Relaxed point defects in Be2GaCuTe4 (I-4)

Each is one defect in a periodic cell, named by the atoms that it adds and removes. Nearby atoms may have rearranged, and its site needn't be the most stable one. Unless it was free, the lattice is the bulk crystal's, which may come from another functional.

Cu in place of one Te atom (Be12Cu7Ga6Te23, charge -2, atomic moments summing to 0.6 μB), relaxed in r2SCAN+rVV10:
48
Lattice="2.9082 -8.7245 -5.7949 2.9082 8.7245 -5.7949 8.7245 -2.9082 5.7949" pbc="T T T"
Be 5.825 -2.83 -8.706
Be 6.07 2.564 -8.453
Cu 7.784 0.994 -8.214
Te 4.392 -4.229 -7.34
Te 7.339 -1.481 -7.312
Te 4.282 1.557 -7.156
Be 2.945 -3.02 -5.838
Be 8.689 -2.934 -5.796
Ga 11.647 -0.037 -5.794
Be 8.763 2.898 -5.763
Ga 5.447 -6.218 -5.684
Ga 5.799 -0.052 -5.746
Cu 3.809 -7.321 -4.439
Te 7.322 -4.424 -4.412
Te 13.311 -4.185 -4.354
Te 4.239 -1.582 -4.295
Te 10.057 -1.522 -4.282
Te 7.405 1.47 -4.268
Te 4.243 4.355 -4.274
Be 8.683 -5.805 -2.963
Cu 5.854 -2.999 -2.904
Cu 11.657 -2.921 -2.865
Be 2.96 -0.047 -2.915
Be 8.731 -0.029 -2.868
Cu 5.818 2.907 -2.871
Te 10.202 -10.288 -1.563
Te 7.231 -7.156 -1.496
Te 10.222 -4.548 -1.499
Te 1.465 -1.395 -1.539
Te 7.244 -1.395 -1.477
Te 4.401 1.291 -1.513
Te 10.218 1.338 -1.47
Te 7.263 4.486 -1.49
Te 4.402 -4.493 -1.408
Ga 8.755 -2.955 -0.007
Be 5.779 -0.051 -0.026
Ga 2.956 -2.873 0.054
Be 11.597 0.011 0.063
Ga 8.761 2.959 0.066
Te 7.122 1.412 1.446
Te 10.493 -7.48 1.5
Te 7.208 -4.44 1.531
Te 10.289 -1.447 1.523
Te 4.417 -1.326 1.559
Cu 8.854 -5.971 2.836
Be 5.79 -2.885 2.842
Cu 8.72 0.053 2.87
Be 8.791 -2.873 5.621

Cu in place of one Ga atom (Be12Cu7Ga5Te24, charge -2), relaxed in r2SCAN+rVV10:
48
Lattice="2.9082 -8.7245 -5.7949 2.9082 8.7245 -5.7949 8.7245 -2.9082 5.7949" pbc="T T T"
Be 5.809 -0.011 -11.577
Be 5.878 -2.899 -8.667
Cu 8.711 -0.036 -8.671
Be 5.752 2.888 -8.66
Te 4.337 -4.239 -7.278
Te 7.263 -1.556 -7.249
Te 4.367 1.546 -7.245
Be 8.689 -2.883 -5.857
Be 2.952 2.888 -5.855
Ga 5.81 -5.829 -5.787
Be 2.924 -2.875 -5.764
Cu 5.811 -0.01 -5.79
Ga 11.617 -0.001 -5.765
Be 8.685 2.867 -5.754
Ga 5.82 5.794 -5.784
Te 4.23 -7.308 -4.282
Te 7.384 -4.324 -4.31
Te 13.208 -4.329 -4.273
Te 4.254 -1.457 -4.344
Te 10.036 -1.498 -4.314
Te 7.369 1.437 -4.349
Te 4.247 4.308 -4.301
Be 8.712 -5.812 -2.901
Cu 5.777 -2.898 -2.909
Cu 11.637 -2.861 -2.882
Be 2.919 -0.058 -2.939
Be 8.71 0.049 -2.943
Cu 5.862 2.885 -2.917
Cu 11.634 2.912 -2.888
Te 10.206 -10.292 -1.482
Te 7.239 -7.158 -1.486
Te 4.388 -4.492 -1.485
Te 10.204 -4.469 -1.496
Te 1.422 -1.338 -1.471
Te 7.248 -1.336 -1.509
Te 4.384 1.336 -1.51
Te 10.21 1.334 -1.485
Te 7.245 4.478 -1.485
Ga 8.727 -2.896 0.006
Be 5.818 -0.005 -0.03
Ga 8.746 2.921 -0.004
Te 10.299 -7.227 1.483
Te 7.15 -4.396 1.487
Te 4.493 -1.415 1.483
Te 10.312 -1.413 1.485
Te 7.149 1.426 1.483
Be 5.816 -2.913 2.892
Cu 8.736 0.003 2.899

Cu in place of one Ga atom (Be12Cu7Ga5Te24, charge -1, atomic moments summing to 0.8 μB), relaxed in r2SCAN+rVV10:
48
Lattice="2.9082 -8.7245 -5.7949 2.9082 8.7245 -5.7949 8.7245 -2.9082 5.7949" pbc="T T T"
Be 5.864 -2.901 -8.666
Cu 8.708 -0.035 -8.684
Be 5.773 2.89 -8.664
Te 4.336 -4.244 -7.287
Te 7.261 -1.541 -7.266
Te 4.372 1.536 -7.267
Ga 5.812 -5.827 -5.798
Be 2.926 -2.888 -5.768
Be 8.684 -2.88 -5.832
Be 14.535 -2.916 -5.789
Cu 5.812 -0.009 -5.777
Ga 11.626 0.006 -5.775
Be 2.952 2.873 -5.828
Be 8.697 2.878 -5.758
Ga 5.818 5.802 -5.786
Te 4.255 -1.455 -4.356
Te 7.376 1.442 -4.361
Te 4.239 -7.306 -4.297
Te 7.378 -4.319 -4.313
Te 13.205 -4.327 -4.287
Te 10.034 -1.483 -4.311
Te 4.255 4.306 -4.302
Be 8.71 -5.814 -2.893
Cu 5.781 -2.896 -2.908
Cu 11.633 -2.867 -2.888
Be 2.92 -0.058 -2.917
Be 8.707 0.047 -2.906
Cu 5.859 2.881 -2.916
Cu 11.632 2.909 -2.892
Be 8.72 5.817 -2.896
Te 10.205 -10.29 -1.485
Te 7.234 -7.161 -1.49
Te 4.389 -4.482 -1.488
Te 10.202 -4.467 -1.497
Te 1.42 -1.342 -1.475
Te 7.244 -1.337 -1.5
Te 4.388 1.331 -1.511
Te 10.223 1.333 -1.48
Te 7.24 4.478 -1.491
Ga 8.724 -2.903 0.013
Be 5.813 -0.002 -0.021
Ga 8.739 2.915 0.002
Te 10.297 -7.226 1.487
Te 7.149 -4.396 1.493
Te 4.489 -1.415 1.484
Te 10.313 -1.421 1.489
Te 7.148 1.423 1.484
Cu 8.731 -0.001 2.894

Be in place of one Te atom (Be13Cu6Ga6Te23, charge +2), relaxed in r2SCAN+rVV10:
48
Lattice="2.9082 -8.7245 -5.7949 2.9082 8.7245 -5.7949 8.7245 -2.9082 5.7949" pbc="T T T"
Be 5.809 -2.949 -8.553
Be 5.497 3.217 -8.383
Te 7.32 -1.35 -7.471
Te 4.263 1.579 -7.254
Te 4.414 -4.392 -7.069
Be 8.641 -2.795 -5.889
Be 2.965 -2.915 -5.811
Ga 5.837 0.038 -5.807
Ga 11.516 0.02 -5.781
Be 8.706 2.91 -5.783
Ga 5.8 5.701 -5.711
Ga 5.646 -6.112 -5.225
Te 7.389 -4.313 -4.331
Te 4.29 -1.485 -4.329
Te 9.994 -1.475 -4.3
Te 7.383 1.515 -4.284
Te 13.149 -4.375 -4.202
Te 4.17 4.314 -4.244
Cu 5.738 -8.256 -3.401
Be 3.011 0.062 -2.989
Be 8.737 -5.744 -2.9
Cu 5.857 -2.884 -2.909
Cu 11.573 -2.867 -2.906
Be 8.719 0.037 -2.886
Cu 11.569 2.917 -2.921
Cu 5.87 3.005 -2.937
Be 8.745 5.824 -2.786
Te 7.188 -7.096 -1.561
Te 10.245 -4.486 -1.473
Te 4.404 -4.446 -1.502
Te 7.286 -1.348 -1.489
Te 4.434 1.369 -1.47
Te 7.212 4.532 -1.455
Te 10.203 -10.236 -1.439
Te 1.52 -1.26 -1.4
Te 10.181 1.392 -1.449
Be 11.267 5.461 -0.214
Be 5.897 -0.004 -0.05
Ga 8.783 -2.898 0.002
Be 11.566 0.015 0.028
Be 2.931 0.278 0.14
Ga 8.647 2.908 0.052
Te 10.276 -7.207 1.459
Te 7.119 -4.318 1.491
Te 4.438 -1.362 1.467
Te 10.28 -1.396 1.539
Te 7.133 1.405 1.55
Cu 8.764 0.062 2.97

Be in place of one Te atom (Be13Cu6Ga6Te23, charge -2), loosely relaxed in r2SCAN+rVV10:
48
Lattice="2.9082 -8.7245 -5.7949 2.9082 8.7245 -5.7949 8.7245 -2.9082 5.7949" pbc="T T T"
Be 5.836 -2.854 -8.732
Be 6.077 2.584 -8.53
Cu 7.745 1.074 -8.446
Te 7.35 -1.434 -7.387
Te 4.445 -4.244 -7.319
Te 4.318 1.545 -7.207
Be 8.747 -2.875 -5.862
Be 2.968 -8.644 -5.828
Be 2.995 -3 -5.847
Ga 5.82 -0.051 -5.767
Be 2.91 2.914 -5.773
Ga 5.592 -6.088 -5.56
Be 3.911 -7.215 -4.556
Te 7.422 -4.322 -4.414
Te 13.254 -4.272 -4.375
Te 4.261 -1.552 -4.291
Te 10.103 -1.494 -4.332
Te 7.424 1.477 -4.303
Te 4.273 4.351 -4.315
Be 8.722 -5.783 -2.976
Cu 5.875 -2.973 -2.909
Cu 11.667 -2.929 -2.899
Be 2.961 -0.025 -2.889
Be 8.761 -0.023 -2.911
Cu 5.829 2.896 -2.893
Te 10.228 -10.324 -1.577
Te 7.22 -7.151 -1.571
Te 10.25 -4.541 -1.5
Te 1.445 -1.355 -1.516
Te 7.28 -1.373 -1.495
Te 4.403 1.327 -1.484
Te 10.241 1.332 -1.505
Te 7.287 4.481 -1.525
Te 4.418 -4.489 -1.446
Ga 8.772 -8.749 -0.079
Be 5.879 -5.819 -0.006
Ga 2.966 -2.86 0.003
Ga 8.79 -2.936 -0.016
Be 5.806 -0.038 -0.036
Ga 8.757 2.919 0.029
Te 10.528 -7.481 1.46
Te 7.25 -4.454 1.497
Te 4.458 -1.358 1.521
Te 10.326 -1.431 1.505
Te 7.15 1.398 1.456
Cu 8.902 -5.957 2.837
Be 5.83 -2.903 2.81
Cu 8.76 0.041 2.889

Be in place of one Te atom (Be13Cu6Ga6Te23, charge -4), loosely relaxed in r2SCAN+rVV10:
48
Lattice="2.9082 -8.7245 -5.7949 2.9082 8.7245 -5.7949 8.7245 -2.9082 5.7949" pbc="T T T"
Te 5.107 -0.745 -9.948
Be 6.698 1.094 -9.586
Be 5.87 -2.711 -8.673
Te 4.422 -4.151 -7.378
Te 7.475 -1.492 -7.263
Te 4.303 1.709 -7.186
Ga 5.852 0.04 -5.869
Be 8.715 -2.981 -5.758
Be 8.692 2.906 -5.815
Ga 5.818 5.788 -5.809
Ga 5.284 -7.24 -5.256
Te 7.272 -4.469 -4.45
Te 4.284 -1.489 -4.395
Te 10.088 -1.5 -4.309
Te 7.351 1.52 -4.256
Te 4.175 4.397 -4.289
Cu 5.765 -8.533 -3.192
Be 2.956 -5.898 -2.987
Be 8.647 -5.812 -3.013
Cu 5.855 -2.971 -2.983
Be 2.961 -0.034 -2.972
Cu 11.725 -2.831 -2.88
Be 8.771 0.009 -2.899
Cu 11.622 2.848 -2.931
Be 8.705 5.795 -2.889
Cu 5.736 2.963 -2.831
Te 10.221 -10.214 -1.58
Te 10.24 -4.493 -1.601
Te 1.455 -1.357 -1.578
Te 7.217 -7.147 -1.5
Te 4.37 -4.494 -1.539
Te 7.244 -1.367 -1.55
Te 10.16 1.358 -1.452
Te 7.269 4.479 -1.456
Te 4.269 1.306 -1.439
Be 0.335 0.394 -0.2
Be 11.694 -5.835 -0.147
Ga 8.761 -2.931 -0.081
Be 5.765 -0.058 -0.086
Ga 8.748 -8.696 -0.02
Be 11.55 0.052 0.028
Ga 8.927 3.124 0.462
Te 10.362 -7.22 1.446
Te 6.986 1.358 1.406
Te 7.159 -4.402 1.457
Te 4.506 -1.47 1.453
Te 10.252 -1.429 1.498
Cu 8.715 0.16 2.828

Be in place of one Te atom (Be13Cu6Ga6Te23, charge +1, atomic moments summing to 0.6 μB), loosely relaxed in r2SCAN+rVV10:
48
Lattice="2.9082 -8.7245 -5.7949 2.9082 8.7245 -5.7949 8.7245 -2.9082 5.7949" pbc="T T T"
Be 5.81 -2.941 -8.562
Be 5.527 3.191 -8.424
Te 7.326 -1.361 -7.45
Te 4.282 1.573 -7.256
Te 4.416 -4.376 -7.084
Be 8.7 -2.781 -5.878
Be 2.967 -2.907 -5.828
Ga 5.84 0.024 -5.797
Ga 11.573 -0.006 -5.848
Be 8.702 2.883 -5.802
Ga 5.819 5.744 -5.752
Be 3.061 8.609 -5.707
Ga 5.58 -6.031 -5.094
Te 7.446 -4.251 -4.338
Te 4.286 -1.486 -4.326
Te 10.041 -1.454 -4.309
Te 7.368 1.51 -4.264
Te 4.205 4.325 -4.255
Te 13.251 -4.335 -4.239
Cu 5.503 -8.2 -3.505
Be 2.964 -0.002 -2.951
Cu 11.522 2.845 -2.992
Be 8.729 -5.741 -2.909
Cu 5.861 -2.887 -2.909
Cu 11.616 -2.891 -2.934
Be 8.712 0.016 -2.884
Cu 5.812 2.956 -2.875
Be 8.777 5.818 -2.77
Te 7.17 -7.132 -1.597
Te 1.457 -1.432 -1.56
Te 4.412 -4.465 -1.514
Te 10.243 -4.476 -1.485
Te 7.254 -1.33 -1.473
Te 10.176 1.361 -1.452
Te 7.23 4.513 -1.455
Te 10.295 -10.31 -1.387
Te 4.3 1.349 -1.383
Ga 8.775 -2.888 -0.008
Be 5.852 0.021 -0.022
Be 11.588 0.013 0.033
Be 2.53 0.291 0.105
Ga 8.718 2.943 0.067
Te 10.286 -7.227 1.42
Te 7.106 -4.331 1.456
Te 10.288 -1.406 1.537
Te 4.382 -1.306 1.479
Te 7.157 1.431 1.542
Cu 8.744 0.042 2.977

Be in place of one Te atom (Be13Cu6Ga6Te23, charge -1, atomic moments summing to 0.5 μB), loosely relaxed in r2SCAN+rVV10:
48
Lattice="2.9082 -8.7245 -5.7949 2.9082 8.7245 -5.7949 8.7245 -2.9082 5.7949" pbc="T T T"
Be 5.86 -2.852 -8.734
Be 6.066 2.586 -8.492
Cu 7.705 0.983 -8.433
Te 4.429 -4.22 -7.354
Te 7.341 -1.448 -7.364
Te 4.316 1.54 -7.194
Be 2.979 -3 -5.853
Be 8.726 -2.895 -5.852
Be 2.914 2.916 -5.762
Ga 5.604 -6.066 -5.725
Ga 5.816 -0.051 -5.747
Be 3.992 -7.094 -4.535
Te 7.367 -4.373 -4.433
Te 13.26 -4.266 -4.345
Te 4.253 -1.562 -4.295
Te 10.076 -1.514 -4.307
Te 7.428 1.475 -4.298
Te 4.283 4.351 -4.306
Be 8.704 -5.796 -2.983
Cu 5.872 -2.979 -2.921
Cu 11.659 -2.926 -2.881
Be 2.969 -0.021 -2.912
Be 8.75 -0.02 -2.897
Cu 5.85 2.907 -2.899
Te 10.244 -10.279 -1.555
Te 7.21 -7.162 -1.565
Te 10.233 -4.546 -1.508
Te 1.486 -1.359 -1.5
Te 7.271 -1.381 -1.502
Te 4.422 1.327 -1.514
Te 10.25 1.334 -1.499
Te 7.288 4.497 -1.527
Te 4.434 -4.487 -1.437
Ga 8.729 -8.758 -0.04
Be 5.886 -5.822 0.008
Ga 2.987 -2.878 0.04
Ga 8.784 -2.934 -0.019
Be 5.818 -0.034 -0.041
Ga 8.764 2.937 -0.004
Te 7.166 1.426 1.436
Te 10.523 -7.489 1.465
Te 7.259 -4.451 1.508
Te 10.32 -1.434 1.503
Te 4.461 -1.341 1.536
Be 5.852 -2.898 2.829
Cu 8.902 -5.951 2.853
Cu 8.759 0.057 2.862
Be 8.756 -2.897 5.711

Be in place of one Te atom (Be13Cu6Ga6Te23, charge -3, atomic moments summing to 0.6 μB), loosely relaxed in r2SCAN+rVV10:
48
Lattice="2.9082 -8.7245 -5.7949 2.9082 8.7245 -5.7949 8.7245 -2.9082 5.7949" pbc="T T T"
Be 6.669 1.037 -9.689
Be 5.837 -2.698 -8.673
Be 5.837 2.767 -8.671
Te 4.439 -4.172 -7.354
Te 7.451 -1.453 -7.297
Te 4.281 1.669 -7.159
Be 2.982 -2.948 -5.928
Be 8.693 -2.959 -5.767
Ga 5.845 0.021 -5.833
Be 8.708 2.908 -5.793
Ga 5.319 -7.229 -5.324
Te 7.279 -4.464 -4.457
Te 4.29 -1.514 -4.378
Te 10.059 -1.484 -4.309
Te 4.185 4.421 -4.276
Te 13.676 -3.726 -4.24
Te 7.347 1.525 -4.249
Cu 5.749 -8.42 -3.158
Be 8.671 -5.78 -3.006
Cu 5.871 -2.981 -2.971
Be 2.975 -0.041 -2.98
Cu 11.673 -2.82 -2.871
Be 8.752 0.02 -2.889
Be 8.704 5.817 -2.891
Cu 5.75 2.985 -2.832
Te 10.212 -10.204 -1.589
Te 10.245 -4.498 -1.57
Te 1.468 -1.367 -1.59
Te 7.253 -7.125 -1.483
Te 4.389 -4.51 -1.526
Te 7.249 -1.368 -1.533
Te 4.305 1.298 -1.46
Te 10.185 1.367 -1.461
Te 7.275 4.5 -1.446
Be 0.298 0.35 -0.233
Ga 8.771 -2.923 -0.065
Be 5.795 -0.041 -0.074
Ga 8.743 -8.716 -0.004
Ga 2.915 -2.934 -0.02
Be 11.562 0.066 0.053
Ga 8.909 3.096 0.335
Te 7.04 1.396 1.415
Te 10.401 -7.288 1.453
Te 7.17 -4.39 1.469
Te 4.473 -1.427 1.463
Te 10.267 -1.421 1.51
Cu 8.748 -5.896 2.836
Cu 8.73 0.161 2.84

Be in place of one Ga atom (Be13Cu6Ga5Te24, charge -1), relaxed in r2SCAN+rVV10:
48
Lattice="2.9082 -8.7245 -5.7949 2.9082 8.7245 -5.7949 8.7245 -2.9082 5.7949" pbc="T T T"
Be 5.842 -2.88 -8.662
Cu 8.696 -0.029 -8.653
Be 5.789 2.875 -8.658
Te 4.335 -4.247 -7.282
Te 7.21 -1.502 -7.192
Te 4.421 1.5 -7.192
Ga 5.815 -5.822 -5.785
Be 2.946 -2.88 -5.775
Be 8.695 -2.872 -5.824
Be 5.814 -0.002 -5.794
Ga 11.638 0.009 -5.778
Be 2.937 2.877 -5.829
Be 8.674 2.869 -5.789
Ga 5.818 5.802 -5.788
Te 4.317 -1.401 -4.393
Te 7.31 1.399 -4.398
Te 4.239 -7.312 -4.294
Te 7.391 -4.323 -4.305
Te 13.208 -4.32 -4.293
Te 10.068 -1.492 -4.296
Te 4.235 4.331 -4.294
Be 8.719 -5.817 -2.901
Cu 5.793 -2.88 -2.926
Cu 11.656 -2.877 -2.857
Be 2.937 -0.028 -2.944
Be 8.688 0.018 -2.946
Cu 5.842 2.881 -2.931
Cu 11.633 2.904 -2.894
Be 8.716 5.806 -2.903
Te 10.204 -10.298 -1.489
Te 7.239 -7.158 -1.488
Te 4.393 -4.469 -1.504
Te 10.208 -4.481 -1.487
Te 1.44 -1.342 -1.499
Te 7.239 -1.34 -1.489
Te 4.387 1.34 -1.501
Te 10.199 1.323 -1.503
Te 7.23 4.474 -1.493
Ga 8.72 -2.913 0.007
Be 0.007 -0.01 -0.01
Be 5.805 -0.005 -0.012
Ga 8.738 2.916 -0.003
Te 10.319 -7.233 1.503
Te 7.133 -4.413 1.488
Te 4.473 -1.418 1.501
Te 10.298 -1.419 1.49
Te 7.149 1.423 1.485
Cu 8.726 0.001 2.898

Ga in place of one Te atom (Be12Cu6Ga7Te23, charge +3), relaxed in r2SCAN+rVV10:
48
Lattice="2.9082 -8.7245 -5.7949 2.9082 8.7245 -5.7949 8.7245 -2.9082 5.7949" pbc="T T T"
Be 5.807 -2.922 -8.739
Cu 8.855 -0.05 -8.553
Be 5.645 3.087 -8.463
Te 4.355 -4.303 -7.289
Te 7.23 -1.513 -7.34
Te 4.307 1.549 -7.288
Ga 5.949 -5.794 -5.856
Be 8.737 -2.836 -5.876
Be 2.944 -2.903 -5.845
Ga 11.619 -0.063 -5.77
Ga 5.788 0.032 -5.753
Be 8.687 2.927 -5.752
Ga 5.759 5.822 -5.739
Te 7.425 -4.289 -4.33
Te 13.174 -4.338 -4.314
Te 4.258 -1.52 -4.32
Te 10.026 -1.479 -4.3
Te 7.368 1.491 -4.275
Te 4.215 4.29 -4.315
Ga 4.693 -6.981 -3.775
Be 2.92 0 -2.968
Be 8.769 -5.774 -2.94
Cu 5.839 -2.923 -2.916
Cu 11.615 -2.891 -2.933
Be 8.697 0.003 -2.882
Cu 5.787 2.912 -2.886
Be 8.712 5.806 -2.901
Te 10.211 -10.272 -1.539
Te 7.26 -7.067 -1.479
Te 10.234 -4.476 -1.511
Te 4.404 -4.448 -1.468
Te 1.473 -1.376 -1.548
Te 7.247 -1.362 -1.491
Te 4.407 1.276 -1.508
Te 10.197 1.342 -1.513
Te 7.225 4.486 -1.501
Be 11.321 5.434 -0.358
Ga 8.733 -2.928 -0.017
Be 5.854 -0.008 -0.027
Be 11.573 0.007 -0.016
Ga 8.679 2.879 -0.019
Te 10.355 -7.275 1.426
Te 7.156 -4.398 1.49
Te 4.463 -1.392 1.464
Te 10.295 -1.439 1.465
Te 7.14 1.405 1.491
Cu 8.749 0.006 2.849
Cu 8.738 -5.862 2.861

Ga in place of one Te atom (Be12Cu6Ga7Te23, charge -1), relaxed in r2SCAN+rVV10:
48
Lattice="2.9082 -8.7245 -5.7949 2.9082 8.7245 -5.7949 8.7245 -2.9082 5.7949" pbc="T T T"
Be 5.748 -2.922 -8.709
Cu 8.826 -0.044 -8.565
Be 5.896 2.789 -8.548
Te 7.232 -1.514 -7.332
Te 4.378 -4.287 -7.246
Te 4.271 1.59 -7.226
Be 2.945 -2.95 -5.828
Be 8.71 -2.879 -5.829
Ga 5.769 0.018 -5.767
Ga 5.659 -6.063 -5.549
Te 7.404 -4.307 -4.375
Ga 3.892 -7.282 -4.313
Te 13.175 -4.327 -4.342
Te 4.234 -1.509 -4.292
Te 10.053 -1.47 -4.331
Te 7.39 1.503 -4.314
Te 4.218 4.347 -4.308
Be 8.732 -5.75 -2.955
Cu 5.847 -2.926 -2.917
Cu 11.632 -2.893 -2.91
Be 2.929 0.005 -2.888
Be 8.718 0.004 -2.914
Cu 5.804 2.925 -2.912
Te 10.199 -10.299 -1.497
Te 7.251 -7.072 -1.504
Te 4.385 -4.455 -1.481
Te 10.23 -4.488 -1.491
Te 1.409 -1.347 -1.528
Te 7.249 -1.341 -1.496
Te 4.39 1.36 -1.501
Te 10.189 1.352 -1.502
Te 7.231 4.506 -1.513
Be 5.802 0.025 -0.064
Ga 8.739 -8.718 -0.013
Be 5.8 -5.78 -0.003
Ga 2.879 -2.895 -0.025
Ga 8.745 -2.907 -0.012
Be 0.033 -0.008 0.006
Be 11.576 0.013 0.024
Ga 8.69 2.911 0.012
Te 4.452 -1.371 1.447
Te 10.382 -7.324 1.488
Te 7.155 -4.383 1.489
Te 10.275 -1.412 1.522
Te 7.12 1.411 1.48
Cu 8.758 -5.863 2.842
Be 5.797 -2.871 2.881
Cu 8.707 0.041 2.919

Ga in place of one Te atom (Be12Cu6Ga7Te23, charge -3), loosely relaxed in r2SCAN+rVV10:
48
Lattice="2.9082 -8.7245 -5.7949 2.9082 8.7245 -5.7949 8.7245 -2.9082 5.7949" pbc="T T T"
Be 5.773 -2.893 -8.681
Te 7.323 -1.55 -7.317
Te 4.295 1.62 -7.268
Te 4.395 -4.24 -7.248
Be 2.96 -2.923 -5.828
Be 8.718 -2.894 -5.791
Ga 5.823 0.023 -5.835
Be 3.032 -8.678 -5.742
Ga 5.557 -6.193 -5.414
Te 7.41 -4.348 -4.367
Te 13.239 -4.279 -4.341
Te 4.278 -1.478 -4.323
Te 10.084 -1.448 -4.345
Te 7.403 1.516 -4.326
Te 4.242 4.359 -4.31
Ga 3.977 -7.415 -4.082
Cu 5.721 -8.678 -3.093
Be 2.913 -5.846 -2.957
Be 8.681 -5.807 -2.935
Cu 5.853 -2.945 -2.918
Cu 11.632 -2.892 -2.911
Be 2.965 0.006 -2.881
Be 8.743 0.004 -2.932
Cu 5.812 2.919 -2.887
Te 7.187 -7.216 -1.59
Te 10.26 -10.317 -1.487
Te 4.376 -4.52 -1.538
Te 10.223 -4.507 -1.508
Te 1.436 -1.307 -1.492
Te 7.266 -1.343 -1.51
Te 4.395 1.349 -1.462
Te 10.198 1.366 -1.488
Te 7.267 4.5 -1.5
Be 5.833 -5.833 -0.088
Ga 8.811 -8.632 -0.041
Ga 2.966 -2.892 -0.038
Ga 8.767 -2.913 -0.023
Be 5.81 -0.007 -0.049
Be 11.607 0.008 0.021
Ga 8.713 2.929 0.069
Te 7.145 -4.41 1.437
Te 10.355 -7.162 1.528
Te 4.525 -1.411 1.488
Te 10.299 -1.413 1.523
Te 7.128 1.39 1.491
Cu 8.729 -5.778 2.894
Be 5.854 -2.889 2.869
Cu 8.74 0.049 2.94

Ga in place of one Te atom (Be12Cu6Ga7Te23, charge -2, atomic moments summing to 0.5 μB), loosely relaxed in r2SCAN+rVV10:
48
Lattice="2.9082 -8.7245 -5.7949 2.9082 8.7245 -5.7949 8.7245 -2.9082 5.7949" pbc="T T T"
Be 5.775 -2.902 -8.697
Be 5.877 2.818 -8.659
Te 4.393 -4.258 -7.253
Te 7.297 -1.535 -7.323
Te 4.297 1.602 -7.252
Be 2.987 -8.697 -5.775
Be 2.955 -2.941 -5.828
Be 8.722 -2.893 -5.81
Ga 5.814 0.015 -5.81
Ga 5.603 -6.123 -5.501
Te 7.414 -4.333 -4.371
Te 13.218 -4.304 -4.351
Te 4.264 -1.494 -4.311
Te 10.077 -1.461 -4.336
Te 7.403 1.508 -4.32
Te 4.241 4.357 -4.316
Ga 4.001 -7.414 -4.185
Cu 5.761 -8.648 -2.958
Be 8.717 -5.779 -2.94
Cu 5.857 -2.937 -2.921
Cu 11.647 -2.895 -2.913
Be 2.953 0 -2.886
Be 8.739 0.008 -2.92
Cu 5.816 2.924 -2.905
Te 10.232 -10.298 -1.493
Te 7.238 -7.145 -1.529
Te 4.382 -4.485 -1.511
Te 10.239 -4.494 -1.502
Te 1.431 -1.336 -1.511
Te 7.263 -1.342 -1.504
Te 4.405 1.35 -1.49
Te 10.203 1.363 -1.495
Te 7.256 4.502 -1.509
Be 5.808 0.005 -0.053
Ga 8.776 -8.687 -0.024
Be 5.825 -5.802 -0.041
Ga 2.933 -2.885 -0.022
Ga 8.765 -2.909 -0.022
Be 11.604 0.011 0.018
Ga 8.706 2.92 0.039
Te 10.362 -7.26 1.499
Te 7.155 -4.384 1.467
Te 4.477 -1.374 1.481
Te 10.297 -1.416 1.517
Te 7.132 1.401 1.485
Cu 8.752 -5.824 2.858
Be 5.824 -2.867 2.875
Cu 8.736 0.044 2.925

Ga in place of one Cu atom (Be12Cu5Ga7Te24, charge +2), loosely relaxed in r2SCAN+rVV10:
48
Lattice="2.9082 -8.7245 -5.7949 2.9082 8.7245 -5.7949 8.7245 -2.9082 5.7949" pbc="T T T"
Be 5.792 -2.89 -8.645
Te 4.313 -4.245 -7.288
Te 7.302 -1.551 -7.289
Te 4.326 1.569 -7.314
Be 8.668 -2.879 -5.772
Ga 5.73 -0.047 -5.841
Ga 5.771 -5.737 -5.736
Te 4.242 -7.312 -4.311
Te 7.398 -4.315 -4.282
Te 13.22 -4.324 -4.304
Te 4.228 -1.514 -4.303
Te 10.05 -1.487 -4.305
Te 7.406 1.449 -4.342
Te 4.23 4.371 -4.346
Be 2.88 -0.022 -2.964
Cu 5.817 -8.706 -2.894
Be 2.904 -5.818 -2.925
Be 8.714 -5.814 -2.882
Cu 5.816 -2.898 -2.894
Cu 11.621 -2.921 -2.903
Be 8.741 -0.031 -2.851
Ga 5.817 2.911 -2.878
Te 10.192 -10.304 -1.489
Te 7.236 -7.158 -1.481
Te 4.399 -4.489 -1.512
Te 10.203 -4.479 -1.496
Te 1.436 -1.338 -1.492
Te 7.24 -1.344 -1.484
Te 4.339 1.313 -1.45
Te 10.23 1.338 -1.487
Te 7.292 4.51 -1.441
Ga 3.002 -2.858 -0.052
Ga 8.727 -8.721 0.007
Be 5.844 -5.771 -0.032
Be 11.605 -5.823 -0.015
Ga 8.729 -2.925 -0.006
Be 11.615 -0.064 -0.029
Be 5.871 -0.017 0.012
Ga 8.769 2.832 0.075
Te 10.296 -7.237 1.487
Te 7.162 -4.406 1.495
Te 4.494 -1.389 1.504
Te 10.283 -1.42 1.487
Te 7.136 1.41 1.523
Be 5.849 -2.891 2.837
Cu 8.742 -5.817 2.899
Cu 8.719 -0.014 2.907
Be 8.727 -2.908 5.774
